Relaxed structures from a DFT study of gaseous Ti(NMe2); name: (dimethylamido)titanium

They can include metastable forms and fragments. An ion may have rearranged or come apart. Learned potentials proposed many of the starting structures.

The neutral form of Ti(NMe2) (2 C, 6 H, 1 N and 1 Ti atoms, quartet), relaxed in ωB97X-D3(BJ):
10
pbc="F F F"
Ti -2.003 -1.451 0.44
C -0.537 0.976 -0.498
N -0.47 -0.339 0.103
C 0.89 -0.719 0.42
H -1.576 1.24 -0.726
H 0.031 1.028 -1.44
H -0.138 1.756 0.169
H 1.36 -0.022 1.131
H 1.529 -0.753 -0.476
H 0.913 -1.716 0.876

The cation of Ti(NMe2) (2 C, 6 H, 1 N and 1 Ti atoms, charge +1, triplet), relaxed in ωB97X-D3(BJ):
10
pbc="F F F"
Ti 1.001 -1.784 1.111
C 0.72 1.125 -0.051
N 0.434 -0.259 0.28
C -0.866 -0.755 -0.154
H 1.706 1.397 0.327
H 0.709 1.274 -1.136
H -0.024 1.792 0.396
H -1.697 -0.187 0.275
H -1.013 -1.811 0.195
H -0.97 -0.791 -1.243

The anion of Ti(NMe2) (2 C, 6 H, 1 N and 1 Ti atoms, charge -1, triplet), relaxed in ωB97X-D3(BJ):
10
pbc="F F F"
Ti -0.717 -0.982 -2.277
C -0.633 1.029 0.011
N -0.164 -0.224 -0.52
C 0.757 -0.858 0.386
H -1.161 0.911 0.977
H 0.189 1.75 0.188
H -1.334 1.499 -0.689
H 1.653 -0.238 0.584
H 0.303 -1.077 1.371
H 1.106 -1.81 -0.032
